Relaxed structures from a DFT study of these cases:
- MoCl5 adsorbed on a full inhibitor layer of (dimethylamino)trimethylsilane (bound by SiMe3(NMe2) + H* → SiC3H9* + C2H7N; 2.5 per nm²) on a disordered RuO2 layer on Ru(0001), with 3.8 OH per nm² (a model of ruthenium's native oxide)
- the reaction MoCl5 → MoCl4* + Cl* at a full inhibitor layer of (dimethylamino)trimethylsilane (bound by SiMe3(NMe2) + H* → SiC3H9* + C2H7N; 2.5 per nm²) on a disordered RuO2 layer on Ru(0001), with 3.8 OH per nm² (a model of ruthenium's native oxide)
- the reaction O-[C3H9Si]* + MoCl5 → O-MoCl4* + [C3H9Si]Cl at a full inhibitor layer of (dimethylamino)trimethylsilane (bound by SiMe3(NMe2) + H* → SiC3H9* + C2H7N; 2.5 per nm²) on a disordered RuO2 layer on Ru(0001), with 3.8 OH per nm² (a model of ruthenium's native oxide)
- MoCl5 adsorbed on a full inhibitor layer of (dimethylamino)trimethylsilane (bound by SiMe3(NMe2) + H* → SiC3H9* + C2H7N; 2.5 per nm²), less one molecule per cell, on a disordered RuO2 layer on Ru(0001), with 3.8 OH per nm² (a model of ruthenium's native oxide)
- the reaction MoCl5 → MoCl4* + Cl* at a full inhibitor layer of (dimethylamino)trimethylsilane (bound by SiMe3(NMe2) + H* → SiC3H9* + C2H7N; 2.5 per nm²), less one molecule per cell, on a disordered RuO2 layer on Ru(0001), with 3.8 OH per nm² (a model of ruthenium's native oxide)
- the reaction O-[C3H9Si]* + MoCl5 → O-MoCl4* + [C3H9Si]Cl at a full inhibitor layer of (dimethylamino)trimethylsilane (bound by SiMe3(NMe2) + H* → SiC3H9* + C2H7N; 2.5 per nm²), less one molecule per cell, on a disordered RuO2 layer on Ru(0001), with 3.8 OH per nm² (a model of ruthenium's native oxide)

They can include metastable forms and reference structures, such as a clean host or a free molecule. Learned potentials proposed many of the starting structures, and made any amorphous part.

A slab (C9Cl5H30MoO35Ru91Si3, net moment 1.6 μB), relaxed in r2SCAN+rVV10 with the first 25 atoms held:
174
Lattice="13.485 0 0 -6.7425 11.6784 0 0 0 25" pbc="T T F"
Ru 1.348 0.779 6
Ru 4.045 0.779 6
Ru 6.742 0.779 6
Ru 9.439 0.779 6
Ru 12.136 0.779 6
Ru 0 3.114 6
Ru 2.697 3.114 6
Ru 5.394 3.114 6
Ru 8.091 3.114 6
Ru 10.788 3.114 6
Ru -1.349 5.45 6
Ru 1.348 5.45 6
Ru 4.045 5.45 6
Ru 6.742 5.45 6
Ru 9.439 5.45 6
Ru -2.697 7.786 6
Ru 0 7.786 6
Ru 2.697 7.786 6
Ru 5.394 7.786 6
Ru 8.091 7.786 6
Ru -4.046 10.121 6
Ru -1.349 10.121 6
Ru 1.348 10.121 6
Ru 4.045 10.121 6
Ru 6.742 10.121 6
Ru 5.39 1.556 8.03
Ru -1.344 3.901 8.036
Ru 1.341 3.893 8.03
Ru 9.422 3.875 8.017
Ru -2.681 6.224 8.026
Ru -0.024 6.241 8.037
Ru 2.719 6.236 8.047
Ru 8.081 6.248 8.034
Ru -4.045 8.545 8.046
Ru -1.355 8.563 8.043
Ru 1.347 8.57 8.033
Ru 6.745 8.561 8.032
Ru -5.377 10.915 8.042
Ru -2.71 10.898 8.034
Ru 0.006 1.532 8.079
Ru 10.797 1.532 8.053
Ru 2.669 1.571 8.082
Ru 8.094 1.552 8.077
Ru 4.042 3.893 8.064
Ru 6.752 3.87 8.051
Ru 5.391 6.224 8.055
Ru 4.072 8.593 8.07
Ru -0.002 10.899 8.059
Ru 2.707 10.875 8.078
Ru 5.395 10.923 8.072
Ru 10.728 3.058 10.037
Ru 9.43 5.427 10.02
Ru 1.336 5.527 10.027
Ru 6.666 0.733 10.128
Ru 4.031 0.876 10.117
Ru 5.423 3.078 10.097
Ru -0.051 3.187 10.074
Ru 6.754 5.405 10.071
Ru 4.075 5.464 10.147
Ru -2.703 7.719 10.094
Ru -0.025 7.802 10.103
Ru 2.756 7.799 10.095
Ru 8.154 7.776 10.148
Ru 1.253 10.042 10.136
Ru -3.979 10.068 10.111
Ru -1.309 10.115 10.114
Ru 6.814 10.266 10.07
Ru 1.322 0.822 10.232
Ru 9.459 0.835 10.18
Ru 12.184 0.833 10.243
Ru 8.075 3.021 10.208
Ru 2.599 3.166 10.172
Ru -1.315 5.441 10.189
Ru 5.401 7.703 10.159
Ru 4.23 10.072 10.28
O 2.579 10.774 11.398
O 9.578 2.401 11.612
O -0.633 4.232 11.774
O -2.796 9.811 11.839
O 9.5 5.054 11.91
O 6.406 0.46 12.023
O 3.977 1.318 12.003
O 6.681 5.092 12.039
O 1.156 6.064 11.986
O 2.207 3.455 12.108
O 5.583 7.469 12.105
O 2.932 7.97 12.076
O 11.956 1.163 12.249
O 8.36 7.605 12.189
Ru 6.784 8.95 12.239
O 5.056 10.008 12.197
O 1.306 1.018 12.272
Ru 4.089 3.281 12.348
O 4.054 5.315 12.345
Ru 6.501 11.404 12.395
Ru -3.918 11.502 12.36
Ru -0.332 7.447 12.644
Ru -3.099 7.954 12.645
Ru 1.615 9.335 12.622
Ru 7.031 2.23 12.709
Ru -2.195 5.428 12.74
Ru -0.926 10.309 12.74
O -5.414 10.28 12.902
Ru 0.807 4.513 13.163
Ru 8.141 5.72 13.153
Ru 2.604 6.466 13.256
O 5.469 2.756 13.434
Ru 5.674 6.007 13.426
O 8.268 1.148 13.604
Ru 9.557 2.567 13.615
O 11.081 3.71 13.606
O -1.522 8.587 13.598
O 8.003 3.837 13.677
O -0.576 5.813 13.776
O -3.481 6.418 13.796
O 1.233 7.824 13.803
O 0.633 10.487 13.911
O -2.445 11.162 13.858
H 1.009 11.424 13.882
O 0.189 2.981 13.957
Ru 12.097 2.043 14.095
H 3.513 10.235 14.23
H 5.904 8.774 14.336
O 4.211 7.06 14.384
O 12.704 0.187 14.461
O 7.22 6.65 14.475
O 2.192 5.002 14.627
O 5.476 4.76 14.871
H 2.115 0.911 15.235
H 7.38 9.278 15.216
H 4.133 6.728 15.291
C 6.296 9.191 15.273
C 3.59 10.549 15.281
H 6.273 4.767 15.427
H 3.021 11.472 15.421
O 9.294 2.685 15.546
Si -2.488 11.348 15.534
Si 5.408 10.777 15.635
H 6.448 0.822 15.74
H 5.133 2.002 15.711
H -4.902 10.907 15.693
C 2.476 0.097 15.871
H 3.13 9.781 15.909
H 6.074 8.43 16.026
C 5.422 1.014 16.071
H -2.657 8.914 16.069
H -0.984 9.474 16.118
H 0.164 6.878 16.241
Si 1.886 5.097 16.296
H -0.598 5.288 16.271
Cl 11.965 2.555 16.375
H 1.311 2.704 16.405
C -2.014 9.749 16.356
Cl 9.94 5.372 16.611
C 0.241 5.87 16.655
H 3.029 2.968 16.754
H 2.343 0.408 16.909
C 2.02 3.357 16.913
H 4.226 5.766 16.931
H 3.142 7.202 16.885
C 3.212 6.134 17.116
H 5.453 1.047 17.165
Mo 9.519 3.162 17.205
H 0.013 0.108 17.448
H -2.084 9.871 17.441
C 5.802 11.26 17.386
H 0.119 5.939 17.741
H 11.779 0.201 17.849
Cl 7.4 3.744 17.827
Cl 9.169 0.991 17.998
H 1.799 3.314 17.983
H 5.893 10.337 17.968
H 3.049 6.053 18.195
Cl 10.774 3.557 19.125

A slab (C9Cl5H30MoO35Ru91Si3, net moment 4.4 μB), relaxed in r2SCAN+rVV10 with the first 25 atoms held:
174
Lattice="13.485 0 0 -6.7425 11.6784 0 0 0 25" pbc="T T F"
Ru 1.348 0.779 6
Ru 4.045 0.779 6
Ru 6.742 0.779 6
Ru 9.439 0.779 6
Ru 12.136 0.779 6
Ru 0 3.114 6
Ru 2.697 3.114 6
Ru 5.394 3.114 6
Ru 8.091 3.114 6
Ru 10.788 3.114 6
Ru -1.349 5.45 6
Ru 1.348 5.45 6
Ru 4.045 5.45 6
Ru 6.742 5.45 6
Ru 9.439 5.45 6
Ru -2.697 7.786 6
Ru 0 7.786 6
Ru 2.697 7.786 6
Ru 5.394 7.786 6
Ru 8.091 7.786 6
Ru -4.046 10.121 6
Ru -1.349 10.121 6
Ru 1.348 10.121 6
Ru 4.045 10.121 6
Ru 6.742 10.121 6
Ru 5.389 1.555 8.033
Ru -1.348 3.899 8.046
Ru 1.339 3.891 8.03
Ru 9.422 3.873 8.023
Ru -2.68 6.224 8.026
Ru -0.023 6.241 8.035
Ru 2.721 6.236 8.046
Ru 8.081 6.247 8.034
Ru -4.044 8.545 8.044
Ru -1.356 8.562 8.041
Ru 1.346 8.57 8.031
Ru 6.746 8.563 8.029
Ru -5.376 10.915 8.042
Ru -2.711 10.899 8.036
Ru 0.005 1.537 8.076
Ru 10.796 1.533 8.058
Ru 2.675 1.57 8.08
Ru 8.093 1.551 8.077
Ru 4.043 3.896 8.063
Ru 6.75 3.869 8.051
Ru 5.392 6.222 8.052
Ru 4.072 8.594 8.067
Ru -0.002 10.902 8.059
Ru 2.709 10.877 8.08
Ru 5.396 10.921 8.071
Ru 9.432 5.426 10.02
Ru 1.338 5.526 10.022
Ru 6.666 0.736 10.134
Ru 4.033 0.871 10.13
Ru 5.415 3.079 10.099
Ru 10.719 3.054 10.055
Ru -0.045 3.183 10.078
Ru 6.756 5.401 10.071
Ru 4.078 5.464 10.146
Ru -2.704 7.715 10.093
Ru 5.401 7.703 10.147
Ru -0.025 7.804 10.098
Ru 2.758 7.801 10.09
Ru 8.159 7.774 10.147
Ru 1.253 10.041 10.134
Ru -3.984 10.066 10.11
Ru -1.311 10.116 10.112
Ru 6.82 10.269 10.071
Ru 1.329 0.82 10.206
Ru 9.455 0.837 10.185
Ru 12.189 0.833 10.239
Ru 8.082 3.024 10.201
Ru 2.611 3.17 10.164
Ru -1.309 5.449 10.198
Ru 4.235 10.068 10.277
O 2.584 10.779 11.391
O 9.544 2.368 11.655
O -0.624 4.246 11.773
O -2.815 9.754 11.836
O 9.517 5.041 11.908
O 6.411 0.454 12.03
O 3.987 1.304 12.019
O 6.695 5.079 12.039
O 1.166 6.072 11.977
O 2.231 3.457 12.097
O 5.595 7.467 12.082
O 2.943 7.977 12.065
O 1.321 0.986 12.25
O 11.957 1.172 12.231
O 8.385 7.596 12.18
Ru 6.798 8.945 12.23
O 5.063 9.992 12.194
O 4.07 5.304 12.348
Ru 4.108 3.26 12.368
Ru 6.49 11.401 12.401
Ru -3.913 11.473 12.36
Ru -0.328 7.442 12.638
Ru 1.621 9.339 12.616
Ru 7.007 2.223 12.719
Ru -2.172 5.412 12.739
Ru -3.081 7.908 12.664
Ru -0.944 10.289 12.734
O -5.426 10.283 12.917
Ru 0.84 4.521 13.163
Ru 8.16 5.707 13.152
Ru 2.614 6.471 13.245
Ru 5.687 6.022 13.41
O 5.473 2.757 13.488
O 11.089 3.692 13.621
O -1.499 8.577 13.617
O 8.203 1.171 13.712
Ru 9.551 2.524 13.674
O 8.033 3.833 13.696
O -0.556 5.802 13.78
O -3.468 6.358 13.827
O 1.239 7.826 13.79
O 0.266 2.959 13.881
O 0.615 10.479 13.889
O -2.487 11.119 13.858
H 0.97 11.425 13.894
H 3.506 10.253 14.01
Ru 12.111 2.06 14.087
O 4.224 7.099 14.345
O 7.229 6.696 14.432
H 5.969 8.784 14.395
O 12.672 0.192 14.473
O 2.2 5.024 14.641
H -4.323 8.752 14.812
O 5.45 4.808 14.852
C 3.482 10.517 15.079
H 2.868 11.407 15.223
H 4.15 6.784 15.258
H 1.712 0.259 15.377
C 6.238 9.245 15.353
H 7.307 9.441 15.373
H 6.194 4.862 15.485
Si -2.869 10.712 15.458
H 3.08 1.344 15.646
C -3.643 9.019 15.63
H 3.017 9.7 15.637
Si 5.255 10.79 15.593
O 9.295 2.633 15.671
H -2.893 8.233 15.714
C 2.663 0.369 15.909
H 0.159 6.991 16.136
H 6.025 8.484 16.108
H -0.677 9.862 16.166
H -0.699 11.629 16.249
Cl -1.365 2.622 16.277
Si 1.885 5.22 16.302
H -0.601 5.401 16.294
C -1.289 10.73 16.422
H -4.254 8.983 16.539
H 1.393 2.812 16.572
C 0.238 6.015 16.621
H 3.122 7.373 16.779
Cl 6.157 2.534 16.893
H 4.215 5.95 16.934
H 2.447 0.378 16.98
H 3.076 3.194 16.998
Cl 7.976 5.105 17.018
Mo 8.432 2.806 17.136
C 2.042 3.54 17.058
C 3.194 6.321 17.071
C 5.418 11.302 17.37
H -1.507 10.685 17.493
H 13.155 0.023 17.582
H 11.42 0.354 17.689
H 0.143 6.164 17.701
Cl 8.479 0.591 17.849
H 5.284 10.395 17.969
H 1.76 3.583 18.114
H 3.01 6.298 18.15
Cl 9.814 3.303 18.884

A slab (C6Cl4H21MoO35Ru91Si2, net moment 3.3 μB), relaxed in r2SCAN+rVV10 with the first 25 atoms held:
160
Lattice="13.485 0 0 -6.7425 11.6784 0 0 0 25" pbc="T T F"
Ru 1.348 0.779 6
Ru 4.045 0.779 6
Ru 6.742 0.779 6
Ru 9.439 0.779 6
Ru 12.136 0.779 6
Ru 0 3.114 6
Ru 2.697 3.114 6
Ru 5.394 3.114 6
Ru 8.091 3.114 6
Ru 10.788 3.114 6
Ru -1.349 5.45 6
Ru 1.348 5.45 6
Ru 4.045 5.45 6
Ru 6.742 5.45 6
Ru 9.439 5.45 6
Ru -2.697 7.786 6
Ru 0 7.786 6
Ru 2.697 7.786 6
Ru 5.394 7.786 6
Ru 8.091 7.786 6
Ru -4.046 10.121 6
Ru -1.349 10.121 6
Ru 1.348 10.121 6
Ru 4.045 10.121 6
Ru 6.742 10.121 6
Ru 5.389 1.56 8.031
Ru 1.348 3.897 8.027
Ru 9.425 3.877 8.026
Ru -2.676 6.228 8.018
Ru -0.021 6.243 8.031
Ru 8.078 6.244 8.035
Ru -4.046 8.545 8.04
Ru -1.35 8.568 8.046
Ru 1.351 8.566 8.035
Ru 6.743 8.559 8.02
Ru -5.375 10.919 8.039
Ru -2.706 10.891 8.039
Ru 0.014 1.537 8.065
Ru 8.093 1.541 8.075
Ru 10.778 1.537 8.081
Ru 2.676 1.569 8.082
Ru -1.358 3.896 8.055
Ru 4.042 3.895 8.06
Ru 6.743 3.877 8.051
Ru 2.726 6.236 8.051
Ru 5.397 6.221 8.057
Ru 4.068 8.594 8.07
Ru -0.005 10.897 8.065
Ru 2.712 10.884 8.099
Ru 5.39 10.913 8.067
Ru 9.424 5.427 10.011
Ru 1.335 5.528 10.027
Ru 6.67 0.754 10.124
Ru 4.046 0.866 10.121
Ru 8.122 3.045 10.126
Ru 5.38 3.084 10.115
Ru 10.746 3.095 10.066
Ru -0.017 3.18 10.065
Ru 6.756 5.397 10.087
Ru -2.702 7.724 10.088
Ru 5.413 7.706 10.149
Ru -0.019 7.797 10.106
Ru 2.762 7.795 10.104
Ru 8.152 7.777 10.132
Ru 1.243 10.024 10.147
Ru -3.989 10.057 10.104
Ru 6.824 10.246 10.058
Ru 1.32 0.827 10.229
Ru 9.424 0.845 10.22
Ru 12.178 0.832 10.163
Ru 2.615 3.167 10.177
Ru -1.306 5.441 10.183
Ru 4.087 5.465 10.152
Ru -1.308 10.124 10.152
Ru 4.249 10.069 10.282
O 2.585 10.741 11.401
O -0.631 4.218 11.743
O -2.762 9.795 11.813
O 8.885 2.103 11.876
O 9.407 5.047 11.9
O 4.014 1.303 12.008
O 1.147 6.041 11.995
O 6.539 0.532 12.058
O 12.115 1.205 12.146
O 2.193 3.45 12.122
O 6.699 5.052 12.07
O 5.594 7.471 12.078
O 8.407 7.611 12.149
O 2.94 7.934 12.093
Ru 6.805 8.942 12.249
O 5.095 10.031 12.192
O 1.366 1.012 12.273
Ru 4.088 3.25 12.373
O 4.07 5.294 12.38
Ru 6.584 11.387 12.369
Ru -3.873 11.481 12.356
Ru -0.325 7.446 12.637
Ru -3.056 7.941 12.646
Ru -2.245 5.386 12.686
Ru 1.645 9.346 12.666
Ru 7.068 2.268 12.816
Ru -0.859 10.371 12.779
O -5.368 10.233 12.891
O 10.889 3.496 13.181
Ru 0.789 4.49 13.151
Ru 8.124 5.775 13.163
Ru 2.596 6.423 13.27
Ru 5.683 6.032 13.447
O 5.443 2.808 13.497
O -1.485 8.618 13.578
O -0.639 5.786 13.719
Ru 9.365 2.47 13.835
O 8.037 3.919 13.835
O -3.472 6.394 13.796
O 1.227 7.799 13.815
O 0.699 10.5 13.814
Ru 11.959 2.031 13.911
O -2.462 11.16 13.879
O 0.016 3.058 14.028
O 10.365 0.635 14.053
O 7.148 6.919 14.345
O 12.881 0.275 14.366
H 7.805 0.452 14.38
O 4.176 6.956 14.438
O 7.733 1.43 14.514
O 2.153 4.937 14.632
O 5.546 4.844 14.944
H 6.284 4.214 14.972
H 1.775 0.454 15.319
H 4.115 6.569 15.325
Cl 5.215 9.515 15.271
Mo 11.359 0.012 15.484
H -4.987 10.384 15.553
Si -2.655 11.249 15.556
H 4.582 2.008 15.695
Cl 10.485 2.773 15.93
C -4.488 11.308 15.855
H 6.005 1.052 16.092
H -2.375 8.823 16.072
H -0.819 9.664 16.071
C 4.92 1.103 16.202
H -0.698 5.238 16.216
H 0.1 6.812 16.161
H 1.026 2.633 16.303
Si 1.779 4.985 16.285
C -1.874 9.754 16.344
C 0.146 5.813 16.601
Cl 2.694 11.01 16.599
H 2.738 2.75 16.73
C 1.761 3.22 16.855
H -4.683 11.464 16.92
H 4.12 5.541 16.982
H 3.095 7.013 16.964
C 3.119 5.938 17.171
Cl 12.484 0.662 17.347
H 4.699 1.206 17.269
H -1.928 9.864 17.431
H 0.017 5.916 17.683
H 1.496 3.173 17.914
H 2.938 5.835 18.246
